Relaxed crystal structures

K2Co2O3 (C2), relaxed in r2SCAN+U:
{"group": "C2", "cell": {"a": 9.077, "b": 5.634, "c": 6.174, "beta": 127.59}, "sites": [["K", "4c", 0.1181, 0, 0.8809], ["Co", "4c", 0.162, 0.5263, 0.3609], ["O", "2a", 0, 0.6291, 0], ["O", "4c", 0.2311, 0.2158, 0.3404]]}

CsCo3O6 (P-31m), relaxed in r2SCAN+U:
{"group": "P-31m", "cell": {"a": 4.869, "c": 7.051}, "sites": [["Co", "1a", 0, 0, 0], ["Co", "2c", "1/3", "2/3", 0], ["Cs", "1b", 0, 0, 0.5], ["O", "6k", 0.337, 0, 0.1351]]}

KNaCo2O4 (I-4), relaxed in r2SCAN+U:
{"group": "I-4", "cell": {"a": 5.429, "c": 7.519}, "sites": [["Co", "2a", 0, 0, 0], ["Co", "2c", 0, 0.5, 0.25], ["K", "2b", 0, 0, 0.5], ["Na", "2d", 0, 0.5, 0.75], ["O", "8g", 0.1504, 0.2269, 0.1474]]}

CsCo3O6 (P-31m), relaxed in r2SCAN:
{"group": "P-31m", "cell": {"a": 4.854, "c": 7.044}, "sites": [["Co", "1a", 0, 0, 0], ["Co", "2c", "1/3", "2/3", 0], ["Cs", "1b", 0, 0, 0.5], ["O", "6k", 0.335, 0, 0.1341]]}
